Relaxed structures from a DFT study of a neutral C atom on P's site in clean GaP(001)-2×4 with mixed dimers

They can include metastable forms and reference structures, such as a clean host or a free molecule. Learned potentials proposed many of the starting structures, and made any amorphous part.

A slab (CGa82H24P81, net moment 1 μB), relaxed in r2SCAN+rVV10 with the first 56 atoms held:
188
Lattice="15.3776 0 0 0 15.3776 0 0 0 27.5" pbc="T T F"
H 0.835 0 6
H 3.01 0 6
H 6.854 0 6
H 8.524 0 6
H 10.698 0 6
H 14.543 0 6
H 3.01 3.844 6
H 4.679 3.844 6
H 6.854 3.844 6
H 10.698 3.844 6
H 12.368 3.844 6
H 14.543 3.844 6
H 0.835 7.689 6
H 3.01 7.689 6
H 6.854 7.689 6
H 8.524 7.689 6
H 10.698 7.689 6
H 14.543 7.689 6
H 3.01 11.533 6
H 4.679 11.533 6
H 6.854 11.533 6
H 10.698 11.533 6
H 12.368 11.533 6
H 14.543 11.533 6
P 1.922 0 6.929
P 5.767 0 6.929
P 9.611 0 6.929
P 13.455 0 6.929
P 1.922 3.844 6.929
P 5.767 3.844 6.929
P 9.611 3.844 6.929
P 13.455 3.844 6.929
P 1.922 7.689 6.929
P 5.767 7.689 6.929
P 9.611 7.689 6.929
P 13.455 7.689 6.929
P 1.922 11.533 6.929
P 5.767 11.533 6.929
P 9.611 11.533 6.929
P 13.455 11.533 6.929
Ga 1.922 1.922 8.288
Ga 5.767 1.922 8.288
Ga 9.611 1.922 8.288
Ga 13.455 1.922 8.288
Ga 1.922 5.767 8.288
Ga 5.767 5.767 8.288
Ga 9.611 5.767 8.288
Ga 13.455 5.767 8.288
Ga 1.922 9.611 8.288
Ga 5.767 9.611 8.288
Ga 9.611 9.611 8.288
Ga 13.455 9.611 8.288
Ga 1.922 13.455 8.288
Ga 5.767 13.455 8.288
Ga 9.611 13.455 8.288
Ga 13.455 13.455 8.288
P 0.018 1.943 9.646
P 3.85 1.889 9.649
P 7.706 1.948 9.64
P 0.018 5.742 9.643
P 7.706 5.74 9.639
P 0.018 9.634 9.645
P 3.85 9.579 9.65
P 7.706 9.638 9.64
P 0.018 13.433 9.643
P 7.706 13.43 9.639
P 11.563 1.89 9.651
P 3.851 5.799 9.651
P 11.562 5.799 9.652
P 11.563 9.58 9.651
P 3.852 13.488 9.651
P 11.562 13.488 9.652
Ga 7.728 -0.001 10.977
Ga 0.081 3.844 11.015
Ga 3.852 3.842 10.981
Ga 7.77 3.844 11.016
Ga 11.604 3.843 10.982
Ga 0.039 7.686 10.991
Ga 3.895 7.69 11.05
Ga 7.727 7.688 10.975
Ga 11.644 7.691 11.049
Ga 0.081 11.535 11.015
Ga 3.853 11.533 10.982
Ga 7.77 11.535 11.016
Ga 11.603 11.534 10.983
Ga 0.039 15.374 10.994
Ga 3.895 0.001 11.051
Ga 11.644 0.001 11.051
P 9.671 0.004 12.332
P 5.798 3.84 12.307
P 9.699 3.84 12.342
P 9.671 7.692 12.329
P 5.799 11.534 12.308
P 9.697 11.534 12.344
P 5.826 0.004 12.367
P 1.955 3.845 12.398
P 13.542 3.845 12.365
P 1.94 7.685 12.396
P 5.826 7.692 12.365
P 13.557 7.686 12.43
P 1.955 11.537 12.398
P 13.542 11.537 12.364
P 1.941 15.371 12.399
P 13.556 15.373 12.433
Ga 5.822 1.943 13.694
Ga 9.671 1.925 13.695
Ga 5.804 5.744 13.676
Ga 9.689 5.763 13.676
Ga 5.822 9.634 13.688
Ga 9.671 9.615 13.689
Ga 5.805 13.438 13.682
Ga 9.688 13.456 13.682
Ga 1.927 1.928 13.764
Ga 13.567 1.947 13.764
Ga 13.566 5.74 13.775
Ga 1.927 5.756 13.775
Ga 1.923 9.62 13.76
Ga 13.57 9.638 13.76
Ga 1.928 13.443 13.781
Ga 13.565 13.427 13.781
P 3.885 1.943 15.041
P 11.609 1.943 15.041
P 7.747 1.96 15.034
P 7.747 5.732 14.975
P 3.883 9.636 15.032
P 7.746 9.649 15.026
P 11.61 9.635 15.032
P 7.747 13.439 14.986
P 3.886 5.738 15.053
P 11.608 5.739 15.053
P 3.888 13.425 15.06
P 11.606 13.426 15.06
P 0.058 1.937 15.238
P 0.058 9.629 15.239
P 0.058 5.754 15.256
P 0.058 13.438 15.262
Ga 3.883 0.006 16.345
Ga 11.621 0.006 16.347
Ga 3.869 7.701 16.332
Ga 7.744 7.664 16.273
Ga 11.632 7.7 16.333
Ga 7.745 15.368 16.305
Ga 3.944 3.83 16.447
Ga 11.542 3.83 16.446
Ga 7.749 3.878 16.414
Ga 3.94 11.512 16.449
Ga 11.546 11.512 16.448
Ga 7.75 11.572 16.4
Ga 0.056 0.01 16.637
Ga 0.056 7.701 16.635
Ga 0.062 3.836 16.681
Ga 0.061 11.521 16.695
P 5.824 7.634 17.587
P 9.67 7.635 17.583
P 5.825 15.338 17.621
P 9.671 15.338 17.615
P 5.881 3.883 17.812
P 9.612 3.884 17.817
P 5.886 11.568 17.806
P 9.607 11.569 17.811
P 2.083 0.037 17.967
P 13.414 0.037 17.974
P 2.099 3.815 18.022
P 13.395 3.814 18.015
P 2.09 7.733 17.963
P 13.407 7.733 17.97
P 2.108 11.49 18.033
P 13.384 11.49 18.026
Ga 3.138 5.796 18.83
Ga 12.361 5.793 18.831
Ga 3.13 13.477 18.837
Ga 12.364 13.475 18.838
Ga 5.944 1.848 19.03
Ga 9.548 1.846 19.029
Ga 3.277 1.903 18.978
Ga 12.217 1.904 18.98
Ga 6.064 9.523 18.994
Ga 9.432 9.522 18.995
Ga 3.324 9.576 19.006
Ga 12.171 9.578 19.005
Ga 5.638 5.838 19.225
Ga 9.862 5.841 19.225
Ga 5.631 13.52 19.213
Ga 9.863 13.524 19.213
C 7.748 8.901 19.858
Ga 7.75 6.903 20.045
Ga 7.746 14.485 20.138
P 7.747 1.439 20.535

A slab (CGa82H24P81, net moment 1 μB), relaxed in r2SCAN+rVV10 with the first 56 atoms held:
188
Lattice="15.3776 0 0 0 15.3776 0 0 0 27.5" pbc="T T F"
H 0.835 0 6
H 3.01 0 6
H 6.854 0 6
H 8.524 0 6
H 10.698 0 6
H 14.543 0 6
H 3.01 3.844 6
H 4.679 3.844 6
H 6.854 3.844 6
H 10.698 3.844 6
H 12.368 3.844 6
H 14.543 3.844 6
H 0.835 7.689 6
H 3.01 7.689 6
H 6.854 7.689 6
H 8.524 7.689 6
H 10.698 7.689 6
H 14.543 7.689 6
H 3.01 11.533 6
H 4.679 11.533 6
H 6.854 11.533 6
H 10.698 11.533 6
H 12.368 11.533 6
H 14.543 11.533 6
P 1.922 0 6.929
P 5.767 0 6.929
P 9.611 0 6.929
P 13.455 0 6.929
P 1.922 3.844 6.929
P 5.767 3.844 6.929
P 9.611 3.844 6.929
P 13.455 3.844 6.929
P 1.922 7.689 6.929
P 5.767 7.689 6.929
P 9.611 7.689 6.929
P 13.455 7.689 6.929
P 1.922 11.533 6.929
P 5.767 11.533 6.929
P 9.611 11.533 6.929
P 13.455 11.533 6.929
Ga 1.922 1.922 8.288
Ga 5.767 1.922 8.288
Ga 9.611 1.922 8.288
Ga 13.455 1.922 8.288
Ga 1.922 5.767 8.288
Ga 5.767 5.767 8.288
Ga 9.611 5.767 8.288
Ga 13.455 5.767 8.288
Ga 1.922 9.611 8.288
Ga 5.767 9.611 8.288
Ga 9.611 9.611 8.288
Ga 13.455 9.611 8.288
Ga 1.922 13.455 8.288
Ga 5.767 13.455 8.288
Ga 9.611 13.455 8.288
Ga 13.455 13.455 8.288
P 0.019 1.95 9.647
P 3.851 1.893 9.65
P 7.707 1.95 9.638
P 0.018 5.743 9.643
P 7.706 5.741 9.637
P 0.018 9.631 9.645
P 3.851 9.578 9.649
P 7.706 9.636 9.638
P 0.018 13.425 9.644
P 7.708 13.427 9.637
P 3.851 13.486 9.649
P 11.561 1.896 9.655
P 3.852 5.8 9.65
P 11.56 5.799 9.652
P 11.562 9.579 9.652
P 11.56 13.482 9.654
Ga 3.896 0.001 11.043
Ga 7.729 -0.001 10.968
Ga 11.644 0 11.043
Ga 3.855 3.847 10.985
Ga 7.771 3.847 11.016
Ga 0.088 3.852 11.023
Ga 11.594 3.851 10.993
Ga 0.04 7.685 10.992
Ga 7.721 7.687 10.977
Ga 0.084 11.525 11.022
Ga 3.854 11.531 10.982
Ga 7.77 11.532 11.015
Ga 11.593 11.527 10.991
Ga 0.04 15.374 10.981
Ga 3.901 7.689 11.051
Ga 11.637 7.689 11.051
P 9.672 0.001 12.321
P 5.804 3.844 12.307
P 9.664 7.691 12.332
P 5.802 11.532 12.304
P 5.829 0.004 12.354
P 13.541 3.848 12.365
P 1.965 3.86 12.411
P 9.686 3.857 12.36
P 1.942 7.683 12.392
P 5.827 7.692 12.369
P 13.553 7.682 12.426
P 1.962 11.524 12.405
P 9.686 11.517 12.358
P 13.537 11.529 12.366
P 1.939 15.372 12.383
P 13.559 15.375 12.418
Ga 5.825 1.941 13.681
Ga 9.676 1.921 13.682
Ga 5.809 5.744 13.689
Ga 9.656 5.786 13.71
Ga 5.82 9.64 13.696
Ga 9.641 9.594 13.716
Ga 5.807 13.44 13.669
Ga 9.682 13.454 13.674
Ga 1.929 1.926 13.75
Ga 13.574 1.944 13.755
Ga 13.564 5.742 13.775
Ga 1.953 5.778 13.797
Ga 1.947 9.601 13.774
Ga 13.556 9.627 13.762
Ga 1.928 13.446 13.763
Ga 13.569 13.431 13.761
P 3.887 1.936 15.02
P 7.753 1.948 15.015
P 11.615 1.935 15.025
P 7.721 5.783 15.033
P 11.592 9.616 15.041
P 3.887 13.438 15.036
P 7.743 13.439 14.981
P 11.612 13.434 15.034
P 11.597 5.729 15.051
P 3.914 5.773 15.079
P 3.902 9.599 15.053
P 7.721 9.605 15.065
P 0.065 1.935 15.228
P 0.06 5.75 15.246
P 0.055 9.627 15.221
P 0.059 13.446 15.243
Ga 3.89 0.008 16.332
Ga 11.627 0.004 16.334
Ga 11.564 7.675 16.347
Ga 7.744 15.366 16.299
Ga 3.954 3.829 16.409
Ga 11.549 3.815 16.434
Ga 7.75 3.869 16.38
Ga 4.138 7.7 16.448
Ga 3.946 11.518 16.4
Ga 11.544 11.526 16.413
Ga 7.735 11.557 16.379
Ga 7.48 7.679 16.453
Ga 0.062 0.01 16.627
Ga 0.073 7.702 16.606
Ga 0.078 3.833 16.673
Ga 0.063 11.524 16.659
C 5.801 7.678 17.533
P 9.577 7.609 17.598
P 5.827 15.341 17.617
P 9.678 15.332 17.6
P 5.885 3.906 17.761
P 9.615 3.864 17.792
P 5.868 11.517 17.772
P 9.613 11.584 17.767
P 2.102 7.711 17.908
P 13.408 7.71 17.935
P 2.09 0.041 17.954
P 13.418 0.033 17.961
P 2.116 3.824 18.002
P 13.408 3.8 17.997
P 2.101 11.509 17.985
P 13.392 11.509 17.989
Ga 5.946 9.308 18.723
Ga 3.171 5.813 18.796
Ga 12.381 5.772 18.816
Ga 5.702 6.087 18.842
Ga 3.135 13.476 18.815
Ga 12.356 13.48 18.831
Ga 3.256 9.561 18.871
Ga 12.242 9.581 18.899
Ga 9.544 1.837 19.012
Ga 3.279 1.917 18.953
Ga 5.935 1.878 19.019
Ga 12.219 1.898 18.974
Ga 9.605 9.542 18.959
Ga 9.899 5.8 19.219
Ga 5.635 13.478 19.188
Ga 9.853 13.516 19.196
Ga 7.767 6.763 20.041
Ga 7.733 14.474 20.114
P 7.724 9.108 20.316
P 7.742 1.432 20.514

A slab (CGa82H24P81, net moment 1 μB), relaxed in r2SCAN+rVV10 with the first 56 atoms held:
188
Lattice="15.3776 0 0 0 15.3776 0 0 0 27.5" pbc="T T F"
H 0.835 0 6
H 3.01 0 6
H 6.854 0 6
H 8.524 0 6
H 10.698 0 6
H 14.543 0 6
H 3.01 3.844 6
H 4.679 3.844 6
H 6.854 3.844 6
H 10.698 3.844 6
H 12.368 3.844 6
H 14.543 3.844 6
H 0.835 7.689 6
H 3.01 7.689 6
H 6.854 7.689 6
H 8.524 7.689 6
H 10.698 7.689 6
H 14.543 7.689 6
H 3.01 11.533 6
H 4.679 11.533 6
H 6.854 11.533 6
H 10.698 11.533 6
H 12.368 11.533 6
H 14.543 11.533 6
P 1.922 0 6.929
P 5.767 0 6.929
P 9.611 0 6.929
P 13.455 0 6.929
P 1.922 3.844 6.929
P 5.767 3.844 6.929
P 9.611 3.844 6.929
P 13.455 3.844 6.929
P 1.922 7.689 6.929
P 5.767 7.689 6.929
P 9.611 7.689 6.929
P 13.455 7.689 6.929
P 1.922 11.533 6.929
P 5.767 11.533 6.929
P 9.611 11.533 6.929
P 13.455 11.533 6.929
Ga 1.922 1.922 8.288
Ga 5.767 1.922 8.288
Ga 9.611 1.922 8.288
Ga 13.455 1.922 8.288
Ga 1.922 5.767 8.288
Ga 5.767 5.767 8.288
Ga 9.611 5.767 8.288
Ga 13.455 5.767 8.288
Ga 1.922 9.611 8.288
Ga 5.767 9.611 8.288
Ga 9.611 9.611 8.288
Ga 13.455 9.611 8.288
Ga 1.922 13.455 8.288
Ga 5.767 13.455 8.288
Ga 9.611 13.455 8.288
Ga 13.455 13.455 8.288
P 0.018 1.942 9.644
P 3.851 1.89 9.65
P 7.706 1.948 9.638
P 0.019 5.743 9.642
P 7.706 5.74 9.638
P 0.02 9.629 9.646
P 7.706 9.637 9.638
P 0.019 13.434 9.644
P 7.707 13.429 9.637
P 3.851 13.488 9.65
P 11.562 1.891 9.652
P 3.852 5.798 9.65
P 11.56 5.799 9.652
P 3.85 9.578 9.651
P 11.561 9.577 9.654
P 11.56 13.49 9.653
Ga 0.043 -0.001 10.997
Ga 7.727 -0.001 10.975
Ga 0.083 3.844 11.013
Ga 3.86 3.843 10.984
Ga 7.765 3.845 11.016
Ga 11.597 3.845 10.985
Ga 0.044 7.683 10.996
Ga 7.726 7.688 10.975
Ga 0.081 11.534 11.011
Ga 3.854 11.533 10.981
Ga 7.77 11.534 11.012
Ga 11.601 11.535 10.982
Ga 3.897 0 11.05
Ga 11.634 0.004 11.054
Ga 3.895 7.688 11.051
Ga 11.634 7.686 11.056
P 9.66 0.012 12.341
P 5.802 3.843 12.312
P 9.69 3.843 12.345
P 9.659 7.682 12.342
P 5.802 11.533 12.305
P 9.694 11.534 12.342
P 1.947 0.002 12.404
P 5.828 0.002 12.363
P 1.959 3.843 12.394
P 13.542 3.848 12.356
P 1.946 7.673 12.405
P 5.828 7.693 12.362
P 13.555 7.688 12.424
P 1.955 11.534 12.395
P 13.542 11.533 12.36
P 13.553 15.37 12.425
Ga 5.823 1.937 13.695
Ga 9.647 1.938 13.709
Ga 13.565 1.946 13.747
Ga 5.809 5.754 13.685
Ga 9.658 5.751 13.703
Ga 5.821 9.632 13.686
Ga 9.671 9.615 13.686
Ga 5.808 13.437 13.678
Ga 9.679 13.457 13.683
Ga 1.949 1.941 13.775
Ga 1.947 5.737 13.79
Ga 13.567 5.743 13.763
Ga 1.924 9.616 13.758
Ga 13.567 9.636 13.76
Ga 1.928 13.445 13.772
Ga 13.563 13.425 13.77
P 11.606 1.942 15.02
P 7.723 5.711 15.023
P 11.607 5.75 15.032
P 3.883 9.631 15.027
P 11.607 9.633 15.032
P 7.748 9.655 15.022
P 3.889 13.42 15.05
P 7.742 13.432 14.998
P 11.602 13.415 15.05
P 3.907 1.975 15.058
P 7.726 1.998 15.057
P 3.908 5.705 15.068
P 0.056 1.933 15.217
P 0.058 5.756 15.241
P 0.057 9.624 15.235
P 0.054 13.437 15.25
Ga 3.884 0.013 16.311
Ga 7.734 0.01 16.281
Ga 11.624 0.003 16.317
Ga 3.886 7.681 16.311
Ga 7.746 7.678 16.276
Ga 11.618 7.697 16.334
Ga 11.508 3.841 16.403
Ga 3.941 11.509 16.439
Ga 11.531 11.509 16.449
Ga 7.739 11.561 16.416
Ga 4.181 3.834 16.541
Ga 7.52 3.881 16.548
Ga 0.056 0.012 16.614
Ga 0.087 3.833 16.645
Ga 0.067 7.694 16.634
Ga 0.049 11.522 16.68
P 5.82 0.009 17.606
P 5.826 7.604 17.578
P 9.672 7.63 17.599
P 9.674 15.335 17.578
C 5.863 3.846 17.673
P 9.566 3.907 17.749
P 5.87 11.545 17.811
P 9.598 11.552 17.826
P 2.082 0.042 17.934
P 2.099 7.697 17.95
P 13.409 0.028 17.95
P 2.12 3.829 17.963
P 13.391 3.823 17.961
P 13.415 7.728 17.956
P 2.091 11.492 18.013
P 13.379 11.497 18.017
Ga 5.943 2.132 18.733
Ga 3.202 5.757 18.805
Ga 12.364 5.789 18.809
Ga 3.107 13.483 18.806
Ga 12.342 13.478 18.833
Ga 3.262 1.943 18.884
Ga 9.609 1.888 18.947
Ga 12.244 1.922 18.895
Ga 5.752 5.511 18.872
Ga 3.265 9.562 18.949
Ga 5.914 9.475 19.021
Ga 9.501 9.492 19.025
Ga 12.196 9.574 18.988
Ga 9.877 5.805 19.216
Ga 5.595 13.534 19.191
Ga 9.831 13.537 19.199
Ga 7.688 6.665 20.021
Ga 7.694 14.534 20.061
P 7.697 1.519 20.277
P 7.7 9.003 20.51

A slab (CGa82H24P81, net moment 1 μB), relaxed in r2SCAN+rVV10 with the first 56 atoms held:
188
Lattice="15.3776 0 0 0 15.3776 0 0 0 27.5" pbc="T T F"
H 0.835 0 6
H 3.01 0 6
H 6.854 0 6
H 8.524 0 6
H 10.698 0 6
H 14.543 0 6
H 3.01 3.844 6
H 4.679 3.844 6
H 6.854 3.844 6
H 10.698 3.844 6
H 12.368 3.844 6
H 14.543 3.844 6
H 0.835 7.689 6
H 3.01 7.689 6
H 6.854 7.689 6
H 8.524 7.689 6
H 10.698 7.689 6
H 14.543 7.689 6
H 3.01 11.533 6
H 4.679 11.533 6
H 6.854 11.533 6
H 10.698 11.533 6
H 12.368 11.533 6
H 14.543 11.533 6
P 1.922 0 6.929
P 5.767 0 6.929
P 9.611 0 6.929
P 13.455 0 6.929
P 1.922 3.844 6.929
P 5.767 3.844 6.929
P 9.611 3.844 6.929
P 13.455 3.844 6.929
P 1.922 7.689 6.929
P 5.767 7.689 6.929
P 9.611 7.689 6.929
P 13.455 7.689 6.929
P 1.922 11.533 6.929
P 5.767 11.533 6.929
P 9.611 11.533 6.929
P 13.455 11.533 6.929
Ga 1.922 1.922 8.288
Ga 5.767 1.922 8.288
Ga 9.611 1.922 8.288
Ga 13.455 1.922 8.288
Ga 1.922 5.767 8.288
Ga 5.767 5.767 8.288
Ga 9.611 5.767 8.288
Ga 13.455 5.767 8.288
Ga 1.922 9.611 8.288
Ga 5.767 9.611 8.288
Ga 9.611 9.611 8.288
Ga 13.455 9.611 8.288
Ga 1.922 13.455 8.288
Ga 5.767 13.455 8.288
Ga 9.611 13.455 8.288
Ga 13.455 13.455 8.288
P 0.015 1.946 9.642
P 3.851 1.89 9.649
P 7.706 1.949 9.64
P 0.017 5.743 9.641
P 7.707 5.74 9.639
P 0.017 9.632 9.643
P 3.851 9.578 9.649
P 7.707 9.638 9.64
P 0.016 13.429 9.64
P 7.706 13.428 9.64
P 3.852 13.487 9.649
P 11.563 1.895 9.655
P 3.852 5.799 9.65
P 11.562 5.799 9.654
P 11.563 9.58 9.653
P 11.562 13.484 9.655
Ga 3.89 0 11.048
Ga 7.721 0 10.976
Ga 11.635 0.001 11.048
Ga 0.077 3.846 11.014
Ga 3.855 3.843 10.981
Ga 7.773 3.846 11.019
Ga 11.61 3.849 10.993
Ga 0.043 7.686 10.99
Ga 3.894 7.689 11.05
Ga 7.731 7.688 10.975
Ga 0.078 11.532 11.013
Ga 3.855 11.532 10.98
Ga 7.771 11.533 11.019
Ga 11.609 11.529 10.992
Ga 0.03 15.375 10.982
Ga 11.648 7.691 11.052
P 9.661 0.004 12.333
P 5.801 3.841 12.309
P 9.7 3.844 12.35
P 9.675 7.693 12.332
P 5.799 11.531 12.31
P 9.7 11.532 12.349
P 5.819 0.004 12.366
P 1.954 3.839 12.389
P 13.55 3.861 12.381
P 1.941 7.684 12.395
P 5.829 7.692 12.36
P 13.563 7.686 12.43
P 1.955 11.537 12.389
P 13.55 11.521 12.379
P 1.929 15.374 12.382
P 13.549 15.375 12.42
Ga 5.807 1.942 13.695
Ga 9.659 1.925 13.698
Ga 5.813 5.751 13.676
Ga 9.701 5.769 13.686
Ga 5.824 9.627 13.689
Ga 9.687 9.613 13.695
Ga 5.794 13.437 13.681
Ga 9.672 13.456 13.685
Ga 1.909 1.924 13.753
Ga 13.56 1.945 13.755
Ga 1.921 5.745 13.767
Ga 13.6 5.762 13.802
Ga 1.924 9.626 13.757
Ga 13.6 9.615 13.787
Ga 1.91 13.449 13.76
Ga 13.558 13.43 13.764
P 3.862 1.938 15.032
P 11.602 1.941 15.032
P 7.73 1.958 15.035
P 3.888 5.732 15.03
P 7.755 5.741 14.984
P 3.886 9.623 15.027
P 11.627 9.625 15.045
P 7.754 9.651 15.022
P 3.863 13.438 15.039
P 7.73 13.434 14.995
P 11.601 13.435 15.045
P 11.625 5.744 15.06
P 0.044 1.934 15.23
P 0.044 13.447 15.243
P 0.093 5.789 15.289
P 0.093 9.586 15.272
Ga 3.856 0.006 16.343
Ga 11.61 0.008 16.34
Ga 3.776 7.678 16.333
Ga 7.765 7.683 16.283
Ga 7.724 15.366 16.309
Ga 3.901 3.829 16.428
Ga 11.543 3.826 16.437
Ga 7.721 3.879 16.414
Ga 11.694 7.694 16.36
Ga 3.904 11.524 16.411
Ga 11.543 11.526 16.428
Ga 7.722 11.559 16.411
Ga 0.046 0.01 16.63
Ga 0.058 11.52 16.648
Ga 0.059 3.841 16.661
Ga 0.429 7.698 16.759
P 5.818 7.605 17.54
P 9.697 7.631 17.59
P 5.797 15.335 17.62
P 9.659 15.337 17.608
C 2.225 7.689 17.733
P 5.831 3.876 17.79
P 9.603 3.868 17.789
P 5.829 11.575 17.777
P 9.603 11.587 17.786
P 2.064 0.036 17.966
P 13.401 0.039 17.967
P 13.384 3.818 18.008
P 2.062 3.888 18.005
P 13.519 7.705 17.982
P 2.065 11.451 17.995
P 13.388 11.509 18
Ga 2.955 6.045 18.616
Ga 3.03 9.294 18.646
Ga 12.367 5.808 18.849
Ga 3.102 13.447 18.844
Ga 12.35 13.481 18.837
Ga 5.668 9.519 18.928
Ga 12.279 9.551 18.914
Ga 9.541 1.843 19.022
Ga 5.921 1.852 19.018
Ga 12.208 1.911 18.971
Ga 3.241 1.954 18.981
Ga 9.615 9.547 18.964
Ga 5.435 5.827 19.164
Ga 9.834 5.813 19.196
Ga 5.608 13.51 19.203
Ga 9.848 13.526 19.208
Ga 7.617 6.655 20.03
Ga 7.724 14.48 20.125
P 7.639 9.026 20.214
P 7.728 1.438 20.519

A slab (CGa82H24P81, net moment 1 μB), relaxed in r2SCAN+rVV10 with the first 56 atoms held:
188
Lattice="15.3776 0 0 0 15.3776 0 0 0 27.5" pbc="T T F"
H 0.835 0 6
H 3.01 0 6
H 6.854 0 6
H 8.524 0 6
H 10.698 0 6
H 14.543 0 6
H 3.01 3.844 6
H 4.679 3.844 6
H 6.854 3.844 6
H 10.698 3.844 6
H 12.368 3.844 6
H 14.543 3.844 6
H 0.835 7.689 6
H 3.01 7.689 6
H 6.854 7.689 6
H 8.524 7.689 6
H 10.698 7.689 6
H 14.543 7.689 6
H 3.01 11.533 6
H 4.679 11.533 6
H 6.854 11.533 6
H 10.698 11.533 6
H 12.368 11.533 6
H 14.543 11.533 6
P 1.922 0 6.929
P 5.767 0 6.929
P 9.611 0 6.929
P 13.455 0 6.929
P 1.922 3.844 6.929
P 5.767 3.844 6.929
P 9.611 3.844 6.929
P 13.455 3.844 6.929
P 1.922 7.689 6.929
P 5.767 7.689 6.929
P 9.611 7.689 6.929
P 13.455 7.689 6.929
P 1.922 11.533 6.929
P 5.767 11.533 6.929
P 9.611 11.533 6.929
P 13.455 11.533 6.929
Ga 1.922 1.922 8.288
Ga 5.767 1.922 8.288
Ga 9.611 1.922 8.288
Ga 13.455 1.922 8.288
Ga 1.922 5.767 8.288
Ga 5.767 5.767 8.288
Ga 9.611 5.767 8.288
Ga 13.455 5.767 8.288
Ga 1.922 9.611 8.288
Ga 5.767 9.611 8.288
Ga 9.611 9.611 8.288
Ga 13.455 9.611 8.288
Ga 1.922 13.455 8.288
Ga 5.767 13.455 8.288
Ga 9.611 13.455 8.288
Ga 13.455 13.455 8.288
P 0.018 1.944 9.643
P 3.851 1.891 9.649
P 7.707 1.948 9.64
P 0.018 5.743 9.641
P 7.706 5.741 9.64
P 0.019 9.634 9.643
P 3.852 9.581 9.648
P 7.705 9.637 9.642
P 0.017 13.43 9.64
P 7.706 13.428 9.641
P 3.853 13.487 9.65
P 11.562 1.891 9.652
P 3.853 5.8 9.65
P 11.56 5.798 9.654
P 11.56 9.576 9.652
P 11.561 13.49 9.655
Ga 3.899 0.001 11.045
Ga 7.729 -0.001 10.977
Ga 0.084 3.846 11.013
Ga 3.852 3.845 10.981
Ga 7.772 3.845 11.015
Ga 11.602 3.844 10.985
Ga 0.04 7.688 10.989
Ga 3.899 7.693 11.047
Ga 7.726 7.688 10.98
Ga 0.083 11.534 11.014
Ga 3.855 11.533 10.982
Ga 7.764 11.533 11.021
Ga 11.592 11.531 10.98
Ga 0.036 15.372 10.986
Ga 11.647 0.005 11.055
Ga 11.643 7.688 11.055
P 9.671 0.002 12.336
P 5.803 3.845 12.305
P 9.696 3.84 12.35
P 9.667 7.687 12.338
P 5.795 11.533 12.319
P 13.534 11.528 12.349
P 5.827 0.003 12.367
P 13.562 0.006 12.434
P 1.957 3.85 12.395
P 13.544 3.847 12.36
P 1.945 7.693 12.386
P 5.825 7.692 12.371
P 13.56 7.682 12.428
P 1.96 11.539 12.398
P 9.688 11.528 12.352
P 1.941 15.367 12.381
Ga 1.915 1.918 13.743
Ga 5.827 1.947 13.686
Ga 9.68 1.923 13.699
Ga 5.804 5.744 13.685
Ga 9.687 5.76 13.692
Ga 5.811 9.631 13.701
Ga 9.66 9.608 13.701
Ga 5.798 13.442 13.69
Ga 9.678 13.453 13.687
Ga 13.591 1.962 13.773
Ga 13.582 5.735 13.775
Ga 1.931 5.771 13.767
Ga 1.923 9.622 13.76
Ga 13.562 9.635 13.753
Ga 13.559 13.42 13.75
Ga 1.935 13.451 13.773
P 7.747 1.949 15.033
P 11.624 1.94 15.038
P 3.878 1.951 15.009
P 7.74 5.741 14.998
P 11.621 5.74 15.047
P 3.874 9.636 15.049
P 7.733 9.638 15.044
P 11.605 9.618 15.033
P 7.736 13.43 15.004
P 11.61 13.411 15.042
P 3.886 5.732 15.053
P 3.886 13.449 15.079
P 0.075 5.758 15.247
P 0.049 9.637 15.226
P 0.048 13.43 15.223
P 0.084 1.981 15.25
Ga 3.866 0.055 16.345
Ga 3.853 7.686 16.342
Ga 7.719 7.668 16.323
Ga 11.615 7.686 16.347
Ga 7.744 15.361 16.313
Ga 11.622 15.366 16.321
Ga 3.806 3.808 16.444
Ga 11.596 3.837 16.435
Ga 7.746 3.869 16.409
Ga 11.545 11.501 16.434
Ga 7.737 11.557 16.421
Ga 3.93 11.527 16.456
Ga 0.039 0.007 16.563
Ga 0.045 7.708 16.614
Ga 0.357 3.889 16.733
Ga 0.061 11.531 16.672
P 5.786 7.624 17.629
P 9.661 7.627 17.611
P 9.685 15.318 17.604
C 2.147 3.932 17.717
P 5.799 15.353 17.659
P 5.823 3.858 17.792
P 9.639 3.861 17.782
P 9.613 11.536 17.805
P 5.867 11.567 17.824
P 13.432 0.022 17.935
P 2.029 0.064 17.909
P 2.043 7.676 17.95
P 13.5 3.849 17.991
P 13.403 7.712 17.967
P 2.089 11.517 18.029
P 13.396 11.486 18.004
Ga 2.936 5.557 18.625
Ga 2.645 2.274 18.675
Ga 12.389 13.467 18.815
Ga 6.385 1.874 18.865
Ga 12.343 1.946 18.886
Ga 12.352 5.766 18.857
Ga 3.128 13.514 18.871
Ga 9.761 1.834 19.014
Ga 3.242 9.545 18.981
Ga 5.919 9.517 19.031
Ga 9.525 9.5 19.031
Ga 12.206 9.57 18.979
Ga 5.447 5.795 19.213
Ga 9.813 5.807 19.203
Ga 5.66 13.524 19.238
Ga 9.903 13.485 19.184
Ga 7.629 6.728 20.109
Ga 7.827 14.457 20.131
P 7.941 1.431 20.512
P 7.713 9.074 20.523
